Relaxed structures from a DFT study of As substituting for Si at the Σ5 (310)[001] symmetric tilt grain boundary in diamond-cubic Si

They can include metastable forms and reference structures, such as a clean host or a free molecule. Learned potentials proposed many of the starting structures, and made any amorphous part.

A periodic cell (AsSi143, net moment 0.2 μB), relaxed in r2SCAN:
144
Lattice="5.4442 8.6081 0 -5.4442 8.6081 0 0 0 31.271" pbc="T T T"
Si -0.728 3.431 0.386
Si -0.727 12.04 0.389
Si -2.532 10.489 0.91
Si 2.91 10.492 0.913
Si -1.74 5.471 0.987
Si -1.739 14.082 0.987
Si -0.317 7.25 1.696
Si -0.312 15.86 1.694
Si 1.07 3.027 1.891
Si 1.071 11.642 1.897
Si -1.617 9.043 2.559
Si 3.826 9.04 2.556
Si 2.343 4.779 2.74
Si 2.348 13.396 2.746
Si 1.034 6.534 3.506
Si 1.023 15.143 3.512
Si -0.259 2.085 3.569
Si -0.259 10.695 3.575
Si -3.006 8.228 4.318
Si 2.434 8.23 4.318
Si -1.665 3.835 4.366
Si -1.652 12.47 4.358
Si -0.365 5.635 5.17
Si -0.312 14.216 5.215
Si -4.363 9.885 5.291
Si 1.094 9.895 5.292
Si -1.689 7.338 6.088
Si 3.771 7.325 6.057
Si -2.958 11.582 6.094
Si 2.437 11.635 6.116
As 1.057 4.751 6.933
Si 1.057 13.361 6.933
Si -0.291 9.018 6.969
Si 5.151 9.008 6.98
Si -3.035 6.454 7.819
Si 2.456 6.502 7.839
Si 3.799 10.747 7.806
Si -1.629 10.757 7.836
Si -0.329 3.868 8.712
Si -4.389 8.155 8.705
Si 1.044 8.163 8.705
Si -0.284 12.503 8.662
Si -3.002 9.876 9.521
Si 2.445 9.881 9.521
Si -1.684 5.601 9.562
Si -1.671 14.181 9.57
Si 1.098 11.622 10.343
Si 1.113 3.014 10.35
Si -0.317 7.305 10.426
Si -0.32 15.912 10.418
Si 2.436 4.691 11.323
Si -1.657 9.062 11.268
Si 3.787 9.059 11.264
Si 2.437 13.291 11.314
Si -0.262 2.217 12.056
Si 1.024 6.384 12.127
Si -0.257 10.824 12.06
Si 1.024 14.987 12.119
Si -3.101 8.13 12.887
Si 2.346 8.133 12.89
Si -1.616 3.873 13.075
Si -1.614 12.479 13.078
Si -4.373 9.884 13.737
Si 1.07 9.883 13.741
Si -0.313 5.663 13.941
Si -0.31 14.27 13.939
Si -1.741 7.441 14.645
Si 3.706 7.441 14.645
Si -2.534 11.031 14.722
Si 2.911 11.032 14.721
Si -0.728 9.482 15.246
Si 4.717 9.483 15.244
Si 0.727 5.181 16.018
Si 0.727 13.789 16.017
Si -2.913 6.733 16.542
Si 2.532 6.734 16.541
Si 1.736 3.138 16.617
Si 1.737 11.746 16.617
Si 0.309 1.36 17.324
Si 0.309 9.968 17.325
Si -1.072 5.584 17.523
Si -1.071 14.192 17.522
Si -3.828 8.181 18.191
Si 1.617 8.18 18.192
Si -2.348 3.832 18.374
Si -2.348 12.44 18.374
Si -1.026 2.086 19.143
Si -1.025 10.694 19.143
Si 0.256 6.525 19.205
Si 0.256 15.133 19.204
Si 1.656 4.762 20.001
Si -2.436 8.999 19.953
Si 3.008 8.999 19.953
Si 1.656 13.37 20.001
Si 0.315 3.005 20.849
Si 0.315 11.614 20.849
Si -1.097 7.327 20.924
Si 4.347 7.327 20.924
Si -2.442 5.586 21.748
Si 3.002 5.586 21.748
Si -3.771 9.895 21.709
Si 1.673 9.895 21.709
Si -1.061 3.857 22.567
Si -5.156 8.202 22.608
Si 0.288 8.203 22.608
Si -1.061 12.465 22.567
Si -3.81 6.457 23.452
Si 1.634 6.457 23.453
Si -2.417 10.761 23.453
Si 3.027 10.761 23.453
Si 0.288 4.712 24.298
Si -1.061 9.057 24.339
Si 4.384 9.057 24.338
Si 0.288 13.32 24.297
Si 1.673 3.019 25.196
Si -2.442 7.328 25.157
Si 3.002 7.329 25.157
Si 1.673 11.627 25.196
Si -1.098 5.587 25.982
Si -1.098 14.195 25.981
Si 0.315 1.301 26.056
Si 0.315 9.909 26.057
Si -3.789 8.152 26.903
Si 1.655 8.153 26.904
Si -2.437 3.915 26.952
Si -2.436 12.523 26.951
Si 0.255 6.39 27.701
Si 0.255 14.998 27.701
Si -1.026 2.22 27.762
Si -1.026 10.828 27.763
Si -2.349 9.081 28.53
Si 3.095 9.082 28.532
Si 1.616 4.734 28.713
Si 1.616 13.342 28.713
Si -1.072 7.33 29.384
Si 4.372 7.33 29.383
Si 0.31 2.945 29.578
Si 0.309 11.554 29.58
Si -3.709 9.775 30.286
Si 1.735 9.776 30.289
Si -2.914 6.181 30.364
Si 2.53 6.18 30.363
Si -4.719 7.732 30.888
Si 0.727 7.732 30.889

A periodic cell (AsSi143), relaxed in r2SCAN:
144
Lattice="5.4442 8.6081 0 -5.4442 8.6081 0 0 0 31.271" pbc="T T T"
Si -0.728 3.431 0.39
Si -0.728 12.04 0.389
Si -2.532 10.489 0.912
Si 2.913 10.488 0.914
Si -1.74 5.473 0.988
Si -1.739 14.081 0.993
Si -0.313 7.249 1.694
Si -0.315 15.861 1.696
Si 1.072 3.03 1.893
Si 1.072 11.639 1.893
Si -1.616 9.039 2.556
Si 3.829 9.044 2.563
Si 2.346 13.39 2.747
Si 2.341 4.781 2.75
Si 1.021 6.532 3.512
Si 1.022 15.137 3.508
Si -0.254 2.095 3.574
Si -0.257 10.694 3.569
Si -3.01 8.222 4.312
Si 2.433 8.221 4.32
Si -1.658 3.854 4.37
Si -1.644 12.461 4.364
Si -0.315 5.612 5.214
Si -0.318 14.225 5.213
Si -4.353 9.878 5.29
Si 1.103 9.906 5.283
Si -1.693 7.319 6.072
Si 3.764 7.328 6.073
Si 2.445 11.635 6.116
Si -3.048 11.658 6.071
Si 1.048 4.767 6.945
Si 1.064 13.364 6.913
Si -0.244 8.965 6.951
Si 5.151 9.017 6.972
Si -3.033 6.451 7.823
Si 2.411 6.463 7.811
As -1.638 10.761 7.817
Si 3.807 10.761 7.817
Si -0.294 3.897 8.662
Si -4.396 8.147 8.69
Si 1.064 8.158 8.721
Si -0.244 12.557 8.683
Si 2.446 9.887 9.519
Si -1.681 5.586 9.561
Si -3.047 9.864 9.564
Si -1.693 14.203 9.563
Si 1.091 3.035 10.344
Si -0.317 7.297 10.421
Si 1.104 11.616 10.351
Si -0.314 15.91 10.42
Si 2.435 4.691 11.322
Si -1.643 9.06 11.27
Si 3.787 9.06 11.265
Si 2.433 13.3 11.314
Si -0.254 2.209 12.06
Si 1.023 6.383 12.126
Si -0.256 10.827 12.066
Si 1.022 14.989 12.122
Si -3.101 8.131 12.884
Si 2.347 8.13 12.887
Si -1.615 3.868 13.071
Si -1.616 12.481 13.079
Si -4.371 9.882 13.741
Si 1.073 9.881 13.741
Si -0.314 5.659 13.939
Si -0.312 14.271 13.94
Si -1.738 7.439 14.642
Si 3.705 7.44 14.646
Si -2.532 11.031 14.722
Si 2.913 11.032 14.72
Si -0.727 9.48 15.245
Si 4.717 9.481 15.245
Si 0.726 5.18 16.016
Si 0.726 13.788 16.017
Si -2.914 6.733 16.538
Si 2.531 6.731 16.541
Si 1.736 3.137 16.617
Si 1.737 11.745 16.616
Si 0.309 1.36 17.325
Si 0.31 9.967 17.325
Si -1.073 5.583 17.52
Si -1.072 14.19 17.522
Si -3.828 8.179 18.19
Si 1.617 8.179 18.191
Si -2.349 3.832 18.373
Si -2.349 12.439 18.374
Si -1.026 2.086 19.142
Si -1.026 10.693 19.143
Si 0.255 6.524 19.203
Si 0.255 15.132 19.204
Si 1.655 4.761 20.001
Si -2.437 8.998 19.953
Si 3.008 8.998 19.953
Si 1.655 13.369 20.001
Si 0.314 3.004 20.849
Si 0.314 11.613 20.849
Si -1.098 7.326 20.923
Si 4.346 7.327 20.923
Si -2.443 5.585 21.748
Si 3.002 5.586 21.748
Si -3.771 9.894 21.709
Si 1.673 9.894 21.709
Si -1.061 3.856 22.567
Si -5.157 8.202 22.608
Si 0.287 8.202 22.608
Si -1.061 12.464 22.567
Si -3.81 6.456 23.453
Si 1.634 6.456 23.453
Si -2.418 10.76 23.453
Si 3.027 10.761 23.453
Si 0.287 4.711 24.298
Si -1.061 9.056 24.339
Si 4.383 9.056 24.339
Si 0.287 13.319 24.298
Si 1.673 3.018 25.196
Si -2.443 7.327 25.157
Si 3.001 7.328 25.157
Si 1.673 11.627 25.196
Si -1.098 5.586 25.983
Si -1.098 14.195 25.983
Si 0.314 1.3 26.057
Si 0.314 9.908 26.057
Si -3.79 8.152 26.904
Si 1.654 8.152 26.904
Si -2.437 3.914 26.953
Si -2.437 12.523 26.953
Si 0.255 6.389 27.702
Si 0.254 14.997 27.702
Si -1.026 2.219 27.763
Si -1.026 10.828 27.763
Si -2.349 9.081 28.531
Si 3.094 9.081 28.532
Si 1.616 4.733 28.716
Si 1.616 13.342 28.715
Si -1.073 7.331 29.384
Si 4.371 7.33 29.385
Si 0.308 2.945 29.581
Si 0.309 11.553 29.58
Si -3.709 9.775 30.288
Si 1.736 9.775 30.29
Si -2.914 6.181 30.365
Si 2.53 6.18 30.368
Si -4.72 7.733 30.889
Si 0.725 7.733 30.889

A periodic cell (AsSi143), relaxed in r2SCAN:
144
Lattice="5.4442 8.6081 0 -5.4442 8.6081 0 0 0 31.271" pbc="T T T"
Si -0.728 3.424 0.383
Si -0.727 12.03 0.384
Si -2.532 10.481 0.908
Si 2.911 10.483 0.907
Si -1.742 5.464 0.984
Si -1.74 14.072 0.982
Si -0.315 7.243 1.688
Si -0.313 15.85 1.69
Si 1.07 3.019 1.887
Si 1.071 11.63 1.888
Si -1.616 9.033 2.555
Si 3.833 9.035 2.554
Si 2.345 4.77 2.739
Si 2.344 13.382 2.744
Si 1.024 6.519 3.499
Si 1.022 15.134 3.506
Si -0.257 2.083 3.57
Si -0.256 10.688 3.567
Si -3.009 8.217 4.316
Si 2.424 8.221 4.306
Si -1.653 3.845 4.369
Si -1.654 12.449 4.362
Si -0.32 5.614 5.203
Si -0.308 14.194 5.21
Si -4.348 9.89 5.285
Si 1.1 9.896 5.286
Si 3.818 7.351 6.014
Si -1.678 7.321 6.069
Si -2.987 11.624 6.112
Si 2.446 11.634 6.113
Si 1.022 4.702 6.907
Si 1.065 13.36 6.931
Si -0.291 9.013 6.956
Si 5.165 9.026 6.983
Si -3.024 6.456 7.817
As 2.423 6.456 7.817
Si -1.629 10.754 7.822
Si 3.815 10.766 7.813
Si -0.291 3.9 8.678
Si -4.379 8.16 8.704
Si 1.022 8.21 8.728
Si -0.279 12.495 8.651
Si -2.999 9.886 9.521
Si 2.457 9.897 9.522
Si -1.678 5.592 9.565
Si -1.627 14.17 9.62
Si 1.099 3.017 10.348
Si 1.096 11.631 10.35
Si -0.321 7.299 10.431
Si -0.308 15.935 10.424
Si 2.423 4.692 11.329
Si -1.653 9.068 11.266
Si 3.789 9.072 11.273
Si 2.435 13.304 11.319
Si -0.257 2.225 12.067
Si 1.024 6.394 12.135
Si -0.257 10.83 12.064
Si 1.021 14.995 12.128
Si -3.101 8.139 12.89
Si 2.345 8.143 12.896
Si -1.616 3.88 13.079
Si -1.612 12.486 13.08
Si -4.374 9.891 13.747
Si 1.07 9.894 13.747
Si -0.315 5.67 13.946
Si -0.314 14.279 13.944
Si -1.743 7.449 14.65
Si 3.704 7.449 14.652
Si -2.534 11.038 14.727
Si 2.911 11.04 14.726
Si -0.728 9.489 15.251
Si 4.717 9.491 15.251
Si 0.725 5.186 16.022
Si 0.725 13.794 16.021
Si -2.916 6.739 16.545
Si 2.528 6.739 16.546
Si 1.734 3.142 16.621
Si 1.734 11.75 16.621
Si 0.308 1.364 17.33
Si 0.308 9.972 17.33
Si -1.075 5.588 17.526
Si -1.074 14.196 17.526
Si -3.831 8.184 18.196
Si 1.614 8.184 18.196
Si -2.35 3.836 18.377
Si -2.35 12.444 18.377
Si -1.029 2.088 19.145
Si -1.028 10.696 19.145
Si 0.253 6.527 19.208
Si 0.254 15.136 19.208
Si 1.653 4.764 20.003
Si -2.438 9.001 19.955
Si 3.006 9.001 19.956
Si 1.653 13.372 20.003
Si 0.312 3.007 20.85
Si -1.101 7.328 20.926
Si 4.343 7.328 20.925
Si 0.312 11.615 20.85
Si -2.445 5.587 21.749
Si 2.999 5.587 21.749
Si -3.774 9.896 21.71
Si 1.67 9.896 21.71
Si -1.064 3.857 22.567
Si -5.159 8.202 22.608
Si 0.285 8.202 22.608
Si -1.064 12.465 22.567
Si -3.813 6.456 23.453
Si 1.631 6.456 23.453
Si -2.42 10.76 23.453
Si 3.025 10.761 23.453
Si 0.285 4.71 24.297
Si -1.064 9.056 24.338
Si 4.381 9.056 24.338
Si 0.285 13.318 24.297
Si 1.67 3.017 25.195
Si -2.445 7.326 25.156
Si 2.999 7.326 25.156
Si 1.67 11.625 25.195
Si -1.101 5.585 25.98
Si -1.101 14.193 25.98
Si 0.312 1.298 26.055
Si 0.312 9.906 26.055
Si -2.438 3.912 26.95
Si -3.792 8.149 26.902
Si 1.652 8.149 26.902
Si -2.439 12.52 26.949
Si 0.253 6.385 27.698
Si 0.253 14.993 27.698
Si -1.028 2.217 27.76
Si -1.029 10.825 27.76
Si -2.351 9.077 28.528
Si 3.094 9.077 28.528
Si 1.614 4.729 28.709
Si 1.614 13.337 28.71
Si -1.075 7.325 29.38
Si 4.37 7.325 29.38
Si 0.309 2.941 29.576
Si 0.308 11.549 29.575
Si -3.71 9.771 30.285
Si 1.734 9.771 30.284
Si -2.916 6.174 30.36
Si 2.528 6.174 30.36
Si -4.72 7.728 30.884
Si 0.725 7.728 30.883

A periodic cell (AsSi143), relaxed in r2SCAN:
144
Lattice="5.4442 8.6081 0 -5.4442 8.6081 0 0 0 31.271" pbc="T T T"
Si -0.727 3.421 0.383
Si -0.727 12.028 0.383
Si -2.532 10.477 0.908
Si 2.913 10.476 0.907
Si -1.738 5.462 0.984
Si -1.738 14.07 0.983
Si -0.311 7.24 1.691
Si -0.311 15.847 1.691
Si 1.071 3.017 1.889
Si 1.071 11.625 1.888
Si -1.617 9.029 2.556
Si 3.827 9.029 2.555
Si 2.348 4.769 2.74
Si 2.347 13.376 2.741
Si 1.025 6.515 3.506
Si 1.025 15.123 3.507
Si -0.257 2.076 3.569
Si -0.256 10.684 3.569
Si -3.01 8.211 4.316
Si 2.434 8.21 4.315
Si -1.656 3.838 4.367
Si -1.655 12.447 4.365
Si -0.316 5.597 5.211
Si -0.315 14.205 5.212
Si -4.348 9.883 5.286
Si 1.098 9.883 5.287
Si -1.674 7.315 6.069
Si 3.77 7.315 6.068
Si -3.003 11.625 6.11
Si 2.441 11.624 6.114
Si 1.06 4.745 6.927
Si 1.062 13.355 6.93
Si -0.291 9.009 6.968
Si 5.152 9.008 6.968
Si -3.025 6.452 7.814
Si 2.415 6.451 7.811
Si -1.635 10.756 7.812
Si 3.81 10.755 7.818
Si -0.29 3.894 8.658
Si -4.384 8.157 8.694
Si 1.058 8.154 8.696
Si -0.29 12.5 8.657
Si -3.007 9.886 9.512
Si 2.432 9.884 9.516
Si -1.672 5.588 9.56
Si -1.676 14.194 9.554
Si 1.097 3.02 10.338
Si 1.094 11.63 10.343
Si -0.313 7.312 10.417
Si -0.318 15.914 10.408
Si 2.436 4.694 11.31
Si -1.661 9.065 11.256
Si 3.8 9.07 11.254
Si 2.434 13.301 11.313
Si -0.259 2.227 12.058
Si 1.021 6.379 12.127
Si -0.265 10.827 12.055
Si 1.032 15.009 12.109
Si -3.094 8.143 12.889
Si 2.31 8.171 12.851
Si -1.616 3.883 13.071
Si -1.633 12.476 13.076
Si -4.371 9.898 13.733
Si 1.055 9.908 13.756
Si -0.318 5.673 13.942
Si -0.267 14.221 13.921
Si -1.742 7.452 14.65
As 3.705 7.461 14.649
Si -2.535 11.035 14.734
Si 2.898 11.058 14.721
Si -0.73 9.492 15.26
Si 4.734 9.574 15.258
Si 0.718 5.182 16.016
Si 0.735 13.803 16.032
Si -2.914 6.751 16.549
Si 1.732 3.144 16.618
Si 2.514 6.717 16.598
Si 1.737 11.753 16.626
Si 0.306 9.979 17.333
Si 0.31 1.364 17.352
Si -1.072 5.599 17.527
Si -1.065 14.189 17.535
Si -3.826 8.188 18.203
Si 1.613 8.208 18.208
Si -2.346 3.846 18.378
Si -2.354 12.442 18.382
Si -1.03 2.097 19.154
Si 0.26 6.532 19.208
Si -1.025 10.7 19.15
Si 0.258 15.141 19.214
Si 1.657 4.771 20.007
Si -2.434 9.007 19.96
Si 3.012 9.009 19.965
Si 1.658 13.377 20.005
Si 0.316 3.013 20.854
Si -1.096 7.334 20.928
Si 4.345 7.331 20.931
Si 0.316 11.621 20.852
Si -3.772 9.9 21.712
Si 1.671 9.901 21.715
Si -2.439 5.592 21.751
Si 3.004 5.59 21.754
Si -1.062 3.861 22.57
Si -5.155 8.205 22.611
Si 0.288 8.205 22.611
Si -1.061 12.468 22.57
Si -3.809 6.459 23.453
Si 1.634 6.459 23.455
Si -2.416 10.764 23.454
Si 3.028 10.764 23.455
Si 0.288 4.713 24.299
Si -1.062 9.058 24.339
Si 4.383 9.058 24.339
Si 0.289 13.321 24.298
Si 1.672 3.019 25.196
Si -2.441 7.328 25.157
Si 3.003 7.328 25.157
Si 1.673 11.627 25.197
Si -1.099 5.586 25.981
Si -1.098 14.194 25.98
Si 0.315 1.299 26.055
Si 0.315 9.908 26.055
Si -3.79 8.149 26.902
Si 1.654 8.149 26.902
Si -2.436 3.913 26.951
Si -2.436 12.521 26.95
Si 0.256 6.385 27.699
Si 0.256 14.993 27.699
Si -1.027 2.216 27.76
Si -1.027 10.824 27.76
Si -2.348 9.076 28.528
Si 3.096 9.077 28.528
Si 1.616 4.729 28.711
Si 1.615 13.337 28.712
Si -1.073 7.325 29.38
Si 4.372 7.325 29.38
Si 0.31 2.939 29.576
Si 0.309 11.547 29.576
Si -3.708 9.769 30.284
Si 1.736 9.769 30.283
Si -2.913 6.174 30.361
Si 2.531 6.175 30.36
Si -4.718 7.726 30.885
Si 0.726 7.726 30.885

A periodic cell (AsSi143), relaxed in r2SCAN:
144
Lattice="5.4442 8.6081 0 -5.4442 8.6081 0 0 0 31.271" pbc="T T T"
Si -0.727 3.422 0.384
Si -0.727 12.03 0.384
Si -2.532 10.478 0.908
Si 2.913 10.478 0.908
Si -1.738 5.464 0.984
Si -1.738 14.072 0.984
Si -0.312 7.241 1.692
Si -0.311 15.848 1.693
Si 1.071 3.019 1.89
Si 1.071 11.626 1.889
Si -1.618 9.031 2.557
Si 3.828 9.03 2.556
Si 2.347 4.771 2.74
Si 2.347 13.378 2.741
Si 1.024 6.517 3.507
Si 1.025 15.124 3.51
Si -0.257 2.078 3.57
Si -0.257 10.686 3.569
Si -3.011 8.213 4.317
Si 2.435 8.212 4.316
Si -1.656 3.842 4.366
Si -1.655 12.45 4.365
Si -0.316 5.6 5.211
Si -0.317 14.207 5.215
Si -4.348 9.886 5.288
Si 1.098 9.884 5.286
Si -1.674 7.317 6.068
Si 3.77 7.319 6.068
Si -3.004 11.629 6.11
Si 2.44 11.627 6.112
Si 1.061 4.749 6.928
Si 1.064 13.355 6.931
Si -0.289 9.009 6.967
Si 5.151 9.012 6.97
Si -3.027 6.456 7.813
Si 2.418 6.453 7.81
Si -1.633 10.757 7.807
Si 3.808 10.762 7.814
Si -0.287 3.896 8.657
Si -4.385 8.155 8.697
Si 1.062 8.155 8.692
Si -0.299 12.506 8.656
Si -3.014 9.896 9.499
Si 2.446 9.873 9.515
Si -1.678 5.587 9.554
Si -1.675 14.202 9.558
Si 1.094 3.022 10.342
Si 1.144 11.658 10.302
Si -0.298 7.293 10.412
Si -0.314 15.92 10.415
Si -1.706 9 11.221
Si 2.434 4.694 11.304
Si 3.792 9.069 11.261
Si 2.446 13.318 11.331
Si -0.258 2.225 12.061
Si 1.028 6.382 12.132
As -0.258 10.822 12.051
Si 1.021 15.002 12.119
Si -3.106 8.14 12.902
Si 2.348 8.136 12.874
Si -1.608 3.882 13.081
Si -1.654 12.524 13.108
Si -4.379 9.894 13.743
Si 1.092 9.863 13.793
Si -0.309 5.671 13.946
Si -0.303 14.287 13.944
Si 3.691 7.454 14.649
Si -1.74 7.449 14.651
Si -2.546 11.032 14.732
Si 2.917 11.053 14.734
Si 4.716 9.492 15.249
Si -0.74 9.494 15.26
Si 0.722 5.196 16.025
Si 0.723 13.806 16.026
Si -2.916 6.748 16.547
Si 2.524 6.747 16.547
Si 1.73 3.154 16.625
Si 1.732 11.762 16.623
Si 0.308 1.368 17.328
Si 0.311 9.981 17.332
Si -1.075 5.596 17.529
Si -1.076 14.209 17.527
Si -3.831 8.19 18.198
Si 1.613 8.19 18.198
Si -2.35 3.842 18.379
Si -2.349 12.453 18.377
Si -1.027 2.094 19.144
Si -1.03 10.703 19.146
Si 0.254 6.533 19.21
Si 0.255 15.141 19.211
Si 1.653 4.769 20.005
Si -2.438 9.006 19.957
Si 3.007 9.006 19.956
Si 1.653 13.377 20.005
Si 0.313 3.011 20.85
Si -1.101 7.333 20.927
Si 4.343 7.333 20.927
Si 0.313 11.619 20.851
Si -3.774 9.9 21.711
Si 1.671 9.9 21.711
Si -2.444 5.591 21.751
Si 3.001 5.59 21.751
Si -1.063 3.861 22.568
Si -5.158 8.206 22.609
Si 0.287 8.206 22.609
Si -1.063 12.468 22.568
Si -3.813 6.46 23.454
Si 1.632 6.459 23.454
Si -2.419 10.764 23.454
Si 3.026 10.764 23.454
Si 0.286 4.713 24.298
Si -1.063 9.058 24.339
Si 4.381 9.059 24.339
Si 0.286 13.321 24.298
Si 1.671 3.019 25.197
Si -2.444 7.328 25.156
Si 3.001 7.328 25.157
Si 1.671 11.627 25.196
Si -1.1 5.586 25.981
Si -1.1 14.194 25.981
Si 0.314 1.3 26.056
Si 0.314 9.908 26.056
Si -3.791 8.15 26.903
Si 1.653 8.15 26.903
Si -2.437 3.913 26.951
Si -2.437 12.521 26.951
Si 0.255 6.386 27.699
Si 0.255 14.994 27.699
Si -1.027 2.218 27.761
Si -1.028 10.825 27.761
Si -2.349 9.078 28.528
Si 3.095 9.078 28.528
Si 1.615 4.73 28.712
Si 1.615 13.338 28.712
Si -1.073 7.326 29.381
Si 4.371 7.326 29.381
Si 0.309 2.94 29.577
Si 0.309 11.548 29.576
Si -3.709 9.77 30.285
Si 1.736 9.77 30.284
Si -2.914 6.175 30.361
Si 2.53 6.176 30.361
Si -4.718 7.727 30.886
Si 0.725 7.728 30.886

A periodic cell (AsSi143), relaxed in r2SCAN:
144
Lattice="5.4442 8.6081 0 -5.4442 8.6081 0 0 0 31.271" pbc="T T T"
Si -0.726 3.42 0.384
Si -0.726 12.028 0.383
Si -2.531 10.477 0.908
Si 2.913 10.477 0.908
Si -1.737 5.462 0.984
Si -1.737 14.07 0.984
Si -0.311 7.24 1.691
Si -0.311 15.848 1.692
Si 1.072 3.018 1.889
Si 1.072 11.626 1.889
Si -1.617 9.03 2.556
Si 3.828 9.03 2.556
Si 2.347 4.77 2.74
Si 2.347 13.378 2.74
Si 1.025 6.518 3.506
Si 1.024 15.125 3.508
Si -0.257 2.078 3.569
Si -0.257 10.686 3.569
Si -3.011 8.213 4.315
Si 2.434 8.213 4.316
Si -1.656 3.842 4.366
Si -1.656 12.45 4.365
Si -0.316 5.601 5.211
Si -0.317 14.207 5.213
Si -4.347 9.886 5.287
Si 1.098 9.886 5.287
Si -1.676 7.319 6.069
Si 3.769 7.319 6.07
Si -3.004 11.629 6.111
Si 2.441 11.628 6.111
Si 1.06 4.751 6.928
Si 1.06 13.357 6.93
Si -0.293 9.013 6.966
Si 5.152 9.013 6.968
Si -3.03 6.456 7.812
Si 2.415 6.457 7.814
Si -1.635 10.761 7.812
Si 3.808 10.76 7.814
Si -0.291 3.899 8.657
Si -4.387 8.16 8.695
Si 1.056 8.16 8.694
Si -0.292 12.507 8.66
Si -3.009 9.89 9.51
Si 2.433 9.89 9.512
Si -1.677 5.591 9.556
Si -1.674 14.202 9.559
Si 1.095 3.024 10.339
Si 1.098 11.636 10.343
Si -0.318 7.31 10.411
Si -0.316 15.925 10.417
Si 2.43 4.699 11.309
Si -1.658 9.069 11.251
Si 3.779 9.074 11.256
Si 2.431 13.314 11.315
Si -0.274 2.232 12.048
Si 1.018 6.391 12.119
Si -0.273 10.835 12.051
Si 1.023 15.007 12.127
Si 2.353 8.127 12.885
Si -3.104 8.166 12.878
Si -1.623 3.891 13.071
Si -1.61 12.505 13.067
Si -4.402 9.901 13.733
Si 1.105 9.913 13.697
Si -0.302 5.673 13.945
Si -0.312 14.291 13.944
Si -1.779 7.421 14.64
Si 3.7 7.455 14.657
Si 2.919 11.048 14.731
Si -2.611 11.106 14.696
As -0.724 9.509 15.259
Si 4.715 9.493 15.258
Si 0.727 5.196 16.027
Si 0.724 13.812 16.02
Si 2.531 6.74 16.548
Si 1.726 3.15 16.641
Si -2.913 6.749 16.571
Si 1.745 11.775 16.612
Si 0.308 1.362 17.335
Si 0.371 9.992 17.388
Si -1.07 5.592 17.532
Si -1.066 14.207 17.532
Si -3.836 8.19 18.211
Si 1.628 8.165 18.209
Si -2.347 3.837 18.386
Si -2.341 12.454 18.381
Si -1.025 2.086 19.149
Si 0.257 6.52 19.218
Si -1.035 10.697 19.151
Si 0.257 15.135 19.219
Si 1.659 4.762 20.011
Si -2.436 8.996 19.963
Si 3.014 9.001 19.967
Si 1.656 13.373 20.008
Si 0.317 3.005 20.853
Si -1.097 7.325 20.933
Si 4.349 7.325 20.937
Si 0.32 11.614 20.851
Si -3.771 9.894 21.715
Si 1.673 9.894 21.714
Si -2.439 5.583 21.756
Si 3.005 5.584 21.757
Si -1.059 3.854 22.571
Si -5.153 8.199 22.615
Si 0.289 8.199 22.613
Si -1.061 12.461 22.571
Si -3.808 6.452 23.457
Si 1.635 6.453 23.457
Si -2.416 10.757 23.457
Si 3.029 10.758 23.456
Si 0.29 4.706 24.3
Si -1.061 9.052 24.341
Si 4.384 9.052 24.341
Si 0.29 13.313 24.299
Si 1.674 3.013 25.199
Si -2.44 7.321 25.159
Si 3.004 7.322 25.158
Si 1.675 11.621 25.198
Si -1.097 5.58 25.983
Si -1.097 14.188 25.981
Si 0.316 1.294 26.058
Si 0.316 9.902 26.057
Si -3.788 8.144 26.903
Si 1.656 8.144 26.904
Si -2.434 3.908 26.953
Si -2.434 12.516 26.952
Si 0.257 6.38 27.7
Si 0.257 14.988 27.699
Si -1.025 2.212 27.762
Si -1.025 10.82 27.761
Si -2.347 9.073 28.529
Si 3.098 9.073 28.529
Si 1.618 4.725 28.712
Si 1.617 13.333 28.712
Si -1.071 7.321 29.381
Si 4.373 7.321 29.38
Si 0.311 2.936 29.577
Si 0.311 11.544 29.577
Si -3.707 9.766 30.285
Si 1.737 9.766 30.285
Si -2.913 6.172 30.361
Si 2.532 6.172 30.361
Si -4.717 7.724 30.885
Si 0.727 7.724 30.885
